Relaxed structures from a DFT study of Mg on Ga's site at the threading edge (a-type) dislocation in GaN (P63mc)

They can include metastable forms and reference structures, such as a clean host or a free molecule. Learned potentials proposed many of the starting structures, and made any amorphous part.

The defect in the perfect supercell (Ga335MgN336, charge -1), relaxed in r2SCAN:
672
Lattice="17.5099 -19.2996 0 20.6935 19.2996 0 0 0 10.3674" pbc="T T T"
N 15.917 -14.699 1.945
N 19.103 -14.699 1.945
N 22.289 -14.702 1.946
N 11.141 -11.946 1.948
N 14.323 -11.943 1.948
N 17.51 -11.944 1.944
N 20.697 -11.942 1.948
N 23.879 -11.946 1.948
N 9.55 -9.19 1.949
N 12.733 -9.188 1.949
N 15.918 -9.188 1.948
N 19.102 -9.188 1.948
N 22.287 -9.187 1.949
N 25.47 -9.189 1.95
N 7.959 -6.434 1.949
N 11.142 -6.432 1.949
N 14.326 -6.432 1.949
N 17.51 -6.432 1.949
N 20.694 -6.432 1.95
N 23.878 -6.432 1.95
N 27.061 -6.433 1.95
N 30.244 -6.434 1.95
N 6.368 -3.677 1.948
N 9.552 -3.676 1.949
N 12.735 -3.676 1.95
N 15.918 -3.675 1.95
N 25.469 -3.676 1.95
N 28.652 -3.677 1.949
N 31.835 -3.678 1.948
N 1.596 -0.923 1.945
N 4.778 -0.921 1.944
N 7.961 -0.919 1.948
N 11.144 -0.919 1.949
N 27.059 -0.919 1.95
N 30.242 -0.92 1.948
N 33.425 -0.921 1.944
N 36.607 -0.923 1.945
N 3.189 1.837 1.944
N 6.373 1.839 1.948
N 9.554 1.838 1.949
N 28.649 1.838 1.949
N 31.83 1.839 1.948
N 35.014 1.837 1.945
N 7.962 4.596 1.948
N 11.144 4.595 1.95
N 27.059 4.595 1.95
N 30.242 4.596 1.948
N 33.424 4.597 1.946
N 9.552 7.353 1.949
N 12.735 7.352 1.95
N 25.468 7.352 1.95
N 28.651 7.352 1.949
N 11.143 10.109 1.95
N 14.326 10.108 1.95
N 17.51 10.107 1.95
N 20.693 10.107 1.95
N 23.877 10.108 1.95
N 27.061 10.108 1.95
N 15.917 12.863 1.949
N 19.101 12.864 1.948
N 22.285 12.863 1.948
N 25.47 12.863 1.949
N 17.507 15.618 1.948
N 20.693 15.619 1.946
N 23.879 15.618 1.948
N 17.509 -17.462 2.017
N 19.102 -3.675 1.95
N 22.285 -3.675 1.95
N 14.327 -0.919 1.95
N 17.51 -0.919 1.95
N 20.693 -0.919 1.95
N 23.876 -0.919 1.95
N 12.736 1.838 1.95
N 15.919 1.838 1.95
N 19.102 1.838 1.95
N 22.285 1.838 1.95
N 25.467 1.838 1.95
N 14.327 4.595 1.95
N 17.51 4.595 1.95
N 20.693 4.595 1.95
N 23.876 4.595 1.95
N 15.918 7.351 1.95
N 19.102 7.351 1.95
N 22.285 7.351 1.95
Ga 14.333 -15.627 2.576
Ga 17.51 -15.642 2.584
Ga 20.687 -15.627 2.576
Ga 12.737 -12.869 2.585
Ga 15.919 -12.872 2.582
Ga 19.101 -12.871 2.582
Ga 22.283 -12.869 2.585
Ga 11.143 -10.111 2.587
Ga 14.326 -10.111 2.587
Ga 17.51 -10.113 2.585
Ga 20.694 -10.111 2.587
Ga 23.876 -10.11 2.587
Ga 27.06 -10.11 2.588
Ga 9.55 -7.352 2.588
Ga 12.734 -7.353 2.588
Ga 15.918 -7.354 2.587
Ga 19.101 -7.354 2.587
Ga 22.286 -7.353 2.588
Ga 25.469 -7.352 2.588
Ga 28.653 -7.352 2.588
Ga 4.774 -4.594 2.587
Ga 7.957 -4.594 2.587
Ga 11.141 -4.595 2.588
Ga 14.326 -4.596 2.588
Ga 17.51 -4.596 2.588
Ga 20.694 -4.596 2.588
Ga 23.878 -4.595 2.588
Ga 27.062 -4.595 2.588
Ga 30.246 -4.594 2.587
Ga 3.179 -1.835 2.582
Ga 6.364 -1.836 2.585
Ga 9.549 -1.837 2.587
Ga 12.734 -1.838 2.588
Ga 15.918 -1.839 2.589
Ga 19.102 -1.839 2.589
Ga 22.286 -1.838 2.589
Ga 25.47 -1.838 2.588
Ga 28.654 -1.837 2.587
Ga 31.84 -1.836 2.585
Ga 35.024 -1.835 2.582
Ga 1.576 0.928 2.584
Ga 4.77 0.921 2.581
Ga 7.957 0.92 2.587
Ga 11.142 0.919 2.588
Ga 14.326 0.919 2.589
Ga 17.51 0.919 2.589
Ga 20.694 0.919 2.589
Ga 23.877 0.919 2.589
Ga 27.061 0.919 2.588
Ga 30.246 0.92 2.587
Ga 33.433 0.921 2.582
Ga 36.627 0.928 2.584
Ga 6.364 3.676 2.585
Ga 9.549 3.676 2.587
Ga 12.734 3.676 2.588
Ga 15.918 3.676 2.589
Ga 19.102 3.676 2.589
Ga 22.286 3.676 2.589
Ga 25.47 3.676 2.588
Ga 28.654 3.676 2.587
Ga 31.84 3.676 2.585
Ga 7.958 6.432 2.587
Ga 11.142 6.433 2.588
Ga 14.326 6.433 2.588
Ga 17.51 6.434 2.589
Ga 20.694 6.434 2.589
Ga 23.877 6.434 2.588
Ga 27.062 6.433 2.588
Ga 30.246 6.432 2.587
Ga 12.734 9.19 2.588
Ga 15.918 9.191 2.588
Ga 19.102 9.191 2.588
Ga 22.285 9.191 2.588
Ga 25.469 9.191 2.588
Ga 28.653 9.19 2.588
Ga 14.327 11.947 2.588
Ga 17.511 11.949 2.587
Ga 20.694 11.949 2.587
Ga 23.876 11.949 2.587
Ga 27.06 11.947 2.588
Ga 15.919 14.705 2.587
Ga 19.103 14.708 2.585
Ga 22.284 14.708 2.585
Ga 20.694 17.469 2.576
N 14.324 -15.622 4.531
N 17.51 -15.613 4.548
N 20.696 -15.622 4.531
N 12.733 -12.865 4.539
N 15.916 -12.861 4.535
N 19.103 -12.86 4.535
N 22.287 -12.865 4.539
N 11.142 -10.109 4.541
N 14.325 -10.106 4.54
N 17.51 -10.107 4.539
N 20.695 -10.106 4.54
N 23.878 -10.108 4.541
N 27.061 -10.109 4.541
N 9.551 -7.352 4.541
N 12.734 -7.35 4.541
N 15.918 -7.35 4.541
N 19.102 -7.35 4.541
N 22.286 -7.35 4.541
N 25.469 -7.352 4.542
N 28.652 -7.353 4.542
N 4.777 -4.598 4.54
N 7.96 -4.596 4.541
N 11.143 -4.594 4.541
N 14.326 -4.594 4.542
N 17.51 -4.594 4.542
N 20.694 -4.594 4.542
N 23.877 -4.594 4.542
N 27.06 -4.595 4.542
N 30.243 -4.596 4.541
N 3.188 -1.842 4.535
N 6.369 -1.839 4.539
N 9.552 -1.838 4.541
N 12.735 -1.838 4.542
N 15.918 -1.838 4.542
N 19.102 -1.838 4.542
N 22.285 -1.838 4.542
N 25.468 -1.838 4.542
N 28.651 -1.839 4.541
N 31.834 -1.839 4.539
N 35.015 -1.843 4.535
N 1.6 0.914 4.548
N 4.781 0.918 4.535
N 7.963 0.919 4.54
N 11.145 0.919 4.541
N 14.327 0.919 4.542
N 17.51 0.919 4.542
N 20.693 0.919 4.542
N 23.876 0.919 4.542
N 27.059 0.919 4.541
N 30.241 0.919 4.54
N 33.422 0.917 4.535
N 36.602 0.914 4.549
N 6.369 3.677 4.539
N 9.552 3.677 4.541
N 12.736 3.676 4.542
N 15.919 3.676 4.542
N 19.102 3.676 4.542
N 22.285 3.676 4.542
N 25.468 3.676 4.542
N 28.651 3.676 4.541
N 31.834 3.677 4.539
N 7.96 6.434 4.54
N 11.143 6.433 4.542
N 14.327 6.433 4.542
N 17.51 6.433 4.542
N 20.693 6.433 4.542
N 23.877 6.433 4.542
N 27.06 6.433 4.541
N 30.243 6.434 4.54
N 12.734 9.189 4.542
N 15.918 9.189 4.542
N 19.101 9.189 4.542
N 22.285 9.189 4.541
N 25.469 9.189 4.541
N 28.652 9.19 4.541
N 14.325 11.946 4.541
N 17.509 11.946 4.541
N 20.693 11.945 4.541
N 23.877 11.946 4.541
N 27.061 11.946 4.541
N 15.916 14.701 4.54
N 19.101 14.702 4.539
N 22.286 14.702 4.539
N 20.693 17.458 4.531
Ga 17.51 -17.462 5.177
Ga 15.918 -14.705 5.175
Ga 19.101 -14.705 5.175
Ga 22.28 -14.707 5.176
Ga 17.51 -11.951 5.177
Ga 11.145 -11.949 5.179
Ga 14.328 -11.949 5.177
Ga 20.692 -11.949 5.177
Ga 23.875 -11.949 5.179
Ga 9.552 -9.191 5.179
Ga 12.735 -9.191 5.179
Ga 15.919 -9.192 5.179
Ga 19.101 -9.192 5.179
Ga 22.285 -9.191 5.179
Ga 25.468 -9.191 5.18
Ga 7.959 -6.433 5.179
Ga 11.142 -6.433 5.18
Ga 14.326 -6.434 5.18
Ga 17.51 -6.435 5.18
Ga 20.693 -6.434 5.18
Ga 23.877 -6.433 5.18
Ga 27.061 -6.433 5.18
Ga 30.245 -6.433 5.18
Ga 6.366 -3.675 5.178
Ga 9.55 -3.676 5.179
Ga 12.734 -3.676 5.18
Ga 15.918 -3.677 5.18
Ga 19.102 -3.677 5.18
Ga 22.285 -3.677 5.18
Ga 25.47 -3.676 5.18
Ga 28.654 -3.676 5.18
Ga 31.838 -3.675 5.179
Ga 1.591 -0.918 5.175
Ga 4.772 -0.917 5.177
Ga 7.957 -0.918 5.179
Ga 11.141 -0.919 5.18
Ga 14.326 -0.919 5.18
Ga 17.51 -0.92 5.181
Ga 20.694 -0.919 5.181
Ga 23.878 -0.919 5.18
Ga 27.062 -0.919 5.18
Ga 30.247 -0.918 5.179
Ga 33.431 -0.917 5.177
Ga 36.612 -0.918 5.175
Ga 3.183 1.838 5.175
Ga 6.365 1.837 5.177
Ga 9.55 1.838 5.179
Ga 12.734 1.838 5.18
Ga 15.918 1.838 5.181
Ga 19.102 1.838 5.181
Ga 22.285 1.838 5.181
Ga 25.47 1.838 5.18
Ga 28.654 1.838 5.179
Ga 31.839 1.837 5.177
Ga 35.021 1.838 5.175
Ga 7.956 4.594 5.179
Ga 11.141 4.595 5.18
Ga 14.326 4.595 5.18
Ga 17.51 4.595 5.181
Ga 20.694 4.595 5.181
Ga 23.878 4.595 5.18
Ga 27.062 4.595 5.18
Ga 30.247 4.594 5.179
Ga 33.433 4.592 5.176
Ga 9.549 7.351 5.18
Ga 12.734 7.352 5.18
Ga 15.918 7.353 5.18
Ga 19.102 7.353 5.18
Ga 22.286 7.353 5.18
Ga 25.47 7.353 5.18
Ga 28.654 7.352 5.179
Ga 11.142 10.109 5.18
Ga 14.326 10.11 5.18
Ga 17.51 10.111 5.18
Ga 20.694 10.111 5.18
Ga 23.877 10.111 5.18
Ga 27.061 10.109 5.18
Ga 15.918 12.867 5.179
Ga 19.102 12.869 5.179
Ga 22.285 12.869 5.179
Ga 25.469 12.867 5.179
Ga 17.511 15.626 5.177
Ga 20.694 15.629 5.176
Ga 23.877 15.626 5.177
N 17.51 -17.462 7.134
N 15.908 -14.697 7.121
N 19.111 -14.697 7.121
N 22.289 -14.702 7.13
N 11.14 -11.946 7.132
N 14.323 -11.943 7.13
N 17.51 -11.946 7.13
N 20.697 -11.943 7.13
N 23.88 -11.945 7.132
N 9.55 -9.19 7.133
N 12.733 -9.188 7.132
N 15.918 -9.188 7.132
N 19.102 -9.188 7.132
N 22.287 -9.187 7.132
N 25.47 -9.189 7.133
N 7.959 -6.433 7.133
N 11.142 -6.432 7.133
N 14.326 -6.432 7.133
N 17.51 -6.432 7.133
N 20.694 -6.432 7.133
N 23.878 -6.432 7.133
N 27.061 -6.433 7.133
N 30.244 -6.434 7.133
N 6.368 -3.677 7.132
N 9.552 -3.676 7.133
N 12.735 -3.676 7.133
N 15.918 -3.675 7.133
N 19.102 -3.675 7.134
N 22.285 -3.675 7.134
N 25.469 -3.676 7.133
N 28.652 -3.676 7.133
N 31.835 -3.677 7.132
N 1.593 -0.931 7.121
N 4.777 -0.92 7.13
N 7.961 -0.919 7.132
N 11.144 -0.919 7.133
N 14.327 -0.919 7.134
N 17.51 -0.919 7.134
N 20.693 -0.919 7.134
N 23.876 -0.919 7.134
N 27.059 -0.919 7.133
N 30.242 -0.92 7.132
N 33.426 -0.92 7.13
N 36.61 -0.931 7.121
N 3.194 1.843 7.121
N 6.373 1.839 7.13
N 9.554 1.838 7.132
N 12.736 1.838 7.133
N 15.919 1.838 7.134
N 19.102 1.838 7.134
N 22.285 1.838 7.134
N 25.467 1.838 7.133
N 28.649 1.838 7.132
N 31.831 1.838 7.13
N 35.009 1.843 7.121
N 7.962 4.596 7.132
N 11.145 4.595 7.133
N 14.327 4.595 7.134
N 17.51 4.595 7.134
N 20.693 4.595 7.134
N 23.876 4.595 7.134
N 27.059 4.595 7.133
N 30.241 4.596 7.132
N 33.424 4.597 7.13
N 9.552 7.353 7.133
N 12.735 7.352 7.133
N 15.918 7.351 7.134
N 19.102 7.351 7.134
N 22.285 7.351 7.134
N 25.468 7.352 7.133
N 28.651 7.352 7.133
N 11.143 10.109 7.133
N 14.326 10.108 7.133
N 17.51 10.107 7.133
N 20.693 10.107 7.133
N 23.877 10.107 7.133
N 27.061 10.108 7.133
N 15.917 12.863 7.132
N 19.101 12.863 7.132
N 22.286 12.863 7.132
N 25.47 12.863 7.132
N 17.507 15.618 7.13
N 20.693 15.619 7.13
N 23.879 15.618 7.13
Ga 14.33 -15.626 7.77
Ga 17.51 -15.614 7.778
Ga 20.689 -15.626 7.77
Ga 12.736 -12.868 7.77
Ga 15.917 -12.871 7.772
Ga 19.103 -12.87 7.772
Ga 22.284 -12.868 7.77
Ga 11.143 -10.11 7.771
Ga 14.326 -10.111 7.771
Ga 17.51 -10.113 7.771
Ga 20.694 -10.111 7.771
Ga 23.877 -10.11 7.771
Ga 27.06 -10.11 7.772
Ga 9.55 -7.352 7.771
Ga 12.734 -7.352 7.771
Ga 15.918 -7.354 7.771
Ga 19.101 -7.354 7.771
Ga 22.286 -7.353 7.772
Ga 25.469 -7.352 7.772
Ga 28.653 -7.352 7.772
Ga 4.774 -4.595 7.771
Ga 7.957 -4.594 7.771
Ga 11.141 -4.595 7.772
Ga 14.326 -4.596 7.772
Ga 17.51 -4.596 7.772
Ga 20.694 -4.596 7.772
Ga 23.878 -4.595 7.772
Ga 27.062 -4.595 7.772
Ga 30.246 -4.594 7.771
Ga 3.179 -1.837 7.772
Ga 6.363 -1.836 7.771
Ga 9.549 -1.837 7.771
Ga 12.733 -1.838 7.772
Ga 15.918 -1.839 7.772
Ga 19.102 -1.839 7.772
Ga 22.286 -1.838 7.772
Ga 25.47 -1.838 7.772
Ga 28.655 -1.837 7.771
Ga 31.84 -1.836 7.771
Ga 35.024 -1.837 7.772
Ga 1.6 0.914 7.779
Ga 4.772 0.922 7.772
Ga 7.958 0.92 7.771
Ga 11.142 0.919 7.772
Ga 14.326 0.919 7.772
Ga 17.51 0.919 7.772
Ga 20.694 0.919 7.773
Ga 23.877 0.919 7.772
Ga 27.061 0.919 7.772
Ga 30.246 0.92 7.771
Ga 33.431 0.922 7.772
Ga 36.603 0.914 7.779
Ga 6.365 3.676 7.77
Ga 9.55 3.676 7.771
Ga 12.734 3.676 7.772
Ga 15.918 3.676 7.772
Ga 19.102 3.676 7.773
Ga 22.285 3.676 7.772
Ga 25.47 3.676 7.772
Ga 28.654 3.676 7.771
Ga 31.839 3.676 7.77
Ga 7.958 6.432 7.771
Ga 11.142 6.433 7.772
Ga 14.326 6.433 7.772
Ga 17.51 6.433 7.772
Ga 20.694 6.434 7.772
Ga 23.877 6.434 7.772
Ga 27.061 6.433 7.771
Ga 30.246 6.432 7.771
Ga 12.734 9.19 7.772
Ga 15.918 9.191 7.772
Ga 19.102 9.191 7.772
Ga 22.285 9.191 7.772
Ga 25.469 9.191 7.772
Ga 28.653 9.19 7.771
Ga 14.327 11.947 7.771
Ga 17.511 11.948 7.771
Ga 20.694 11.949 7.771
Ga 23.877 11.948 7.771
Ga 27.06 11.947 7.771
Ga 15.92 14.705 7.771
Ga 19.102 14.707 7.77
Ga 22.285 14.707 7.77
Ga 20.694 17.466 7.77
N 14.322 -15.621 9.722
N 20.698 -15.621 9.722
N 17.51 -15.531 9.689
N 12.73 -12.863 9.723
N 22.29 -12.863 9.723
N 15.905 -12.843 9.722
N 19.115 -12.842 9.722
N 11.141 -10.108 9.724
N 14.322 -10.1 9.723
N 17.51 -10.102 9.723
N 20.699 -10.099 9.723
N 23.879 -10.107 9.725
N 27.062 -10.109 9.725
N 9.551 -7.352 9.725
N 25.47 -7.351 9.725
N 28.652 -7.353 9.725
N 12.733 -7.348 9.725
N 15.918 -7.349 9.725
N 19.102 -7.349 9.725
N 22.287 -7.348 9.725
N 4.781 -4.604 9.723
N 7.961 -4.597 9.724
N 11.143 -4.594 9.725
N 14.327 -4.594 9.725
N 17.51 -4.594 9.725
N 20.694 -4.593 9.726
N 23.877 -4.593 9.725
N 27.06 -4.595 9.725
N 30.242 -4.597 9.725
N 3.198 -1.861 9.722
N 35.006 -1.861 9.722
N 6.373 -1.841 9.723
N 9.554 -1.838 9.725
N 12.736 -1.838 9.725
N 15.919 -1.838 9.726
N 19.102 -1.837 9.726
N 22.285 -1.837 9.726
N 25.467 -1.838 9.725
N 28.649 -1.839 9.725
N 31.83 -1.842 9.723
N 1.672 0.873 9.69
N 4.802 0.918 9.722
N 7.97 0.919 9.723
N 11.147 0.919 9.725
N 14.328 0.919 9.726
N 17.511 0.919 9.726
N 20.693 0.919 9.726
N 23.875 0.919 9.726
N 27.056 0.919 9.725
N 30.233 0.919 9.724
N 33.401 0.918 9.722
N 36.531 0.873 9.689
N 6.372 3.679 9.723
N 9.554 3.677 9.725
N 12.736 3.676 9.725
N 15.919 3.676 9.726
N 19.102 3.676 9.726
N 22.284 3.676 9.726
N 25.467 3.676 9.725
N 28.649 3.677 9.725
N 31.831 3.678 9.723
N 7.962 6.435 9.724
N 11.144 6.433 9.725
N 14.327 6.433 9.726
N 17.51 6.432 9.726
N 20.693 6.432 9.726
N 23.876 6.432 9.725
N 27.059 6.433 9.725
N 30.242 6.434 9.724
N 12.734 9.189 9.725
N 15.918 9.189 9.725
N 19.102 9.188 9.725
N 22.285 9.188 9.725
N 25.469 9.189 9.725
N 28.652 9.19 9.725
N 14.324 11.944 9.725
N 17.509 11.944 9.725
N 20.693 11.944 9.724
N 23.877 11.944 9.725
N 27.063 11.944 9.725
N 15.912 14.695 9.724
N 19.101 14.699 9.723
N 22.286 14.699 9.723
N 20.693 17.457 9.722
Mg 17.51 -17.461 10.337
Ga 15.932 -14.7 10.35
Ga 19.088 -14.7 10.35
Ga 22.279 -14.708 10.359
Ga 17.51 -11.95 10.356
Ga 11.144 -11.949 10.362
Ga 14.323 -11.943 10.362
Ga 20.697 -11.942 10.362
Ga 23.876 -11.949 10.362
Ga 9.551 -9.191 10.363
Ga 12.733 -9.188 10.363
Ga 15.918 -9.191 10.362
Ga 19.102 -9.191 10.362
Ga 22.287 -9.188 10.363
Ga 25.469 -9.191 10.363
Ga 7.959 -6.433 10.363
Ga 11.142 -6.432 10.363
Ga 14.326 -6.434 10.363
Ga 17.51 -6.434 10.363
Ga 20.694 -6.434 10.363
Ga 23.878 -6.432 10.364
Ga 27.061 -6.433 10.364
Ga 30.245 -6.433 10.363
Ga 6.366 -3.676 10.362
Ga 9.55 -3.675 10.363
Ga 12.734 -3.676 10.363
Ga 15.918 -3.677 10.364
Ga 19.102 -3.677 10.364
Ga 22.285 -3.676 10.364
Ga 25.47 -3.676 10.364
Ga 28.653 -3.676 10.363
Ga 31.837 -3.676 10.362
Ga 1.602 -0.909 10.35
Ga 4.773 -0.918 10.356
Ga 7.958 -0.918 10.362
Ga 11.142 -0.919 10.363
Ga 14.326 -0.919 10.364
Ga 17.51 -0.919 10.364
Ga 20.694 -0.919 10.364
Ga 23.877 -0.919 10.364
Ga 27.061 -0.919 10.363
Ga 30.245 -0.918 10.362
Ga 33.43 -0.918 10.357
Ga 36.601 -0.909 10.35
Ga 3.18 1.824 10.35
Ga 6.373 1.839 10.362
Ga 9.553 1.838 10.363
Ga 12.735 1.838 10.364
Ga 15.918 1.838 10.364
Ga 19.102 1.838 10.364
Ga 22.285 1.838 10.364
Ga 25.468 1.838 10.364
Ga 28.65 1.838 10.363
Ga 31.83 1.839 10.362
Ga 35.023 1.824 10.351
Ga 7.958 4.595 10.362
Ga 11.142 4.595 10.364
Ga 14.326 4.595 10.364
Ga 17.51 4.595 10.364
Ga 20.694 4.595 10.364
Ga 23.877 4.595 10.364
Ga 27.061 4.595 10.363
Ga 30.246 4.595 10.362
Ga 33.434 4.592 10.359
Ga 9.55 7.352 10.363
Ga 12.734 7.352 10.364
Ga 15.918 7.352 10.364
Ga 19.102 7.353 10.364
Ga 22.285 7.353 10.364
Ga 25.469 7.352 10.364
Ga 28.653 7.352 10.363
Ga 11.143 10.109 10.364
Ga 14.326 10.108 10.364
Ga 17.51 10.11 10.364
Ga 20.694 10.11 10.363
Ga 23.877 10.11 10.363
Ga 27.061 10.108 10.363
Ga 15.917 12.864 10.363
Ga 19.102 12.868 10.362
Ga 22.285 12.868 10.362
Ga 25.47 12.864 10.363
Ga 17.507 15.618 10.362
Ga 20.694 15.63 10.359
Ga 23.88 15.618 10.362
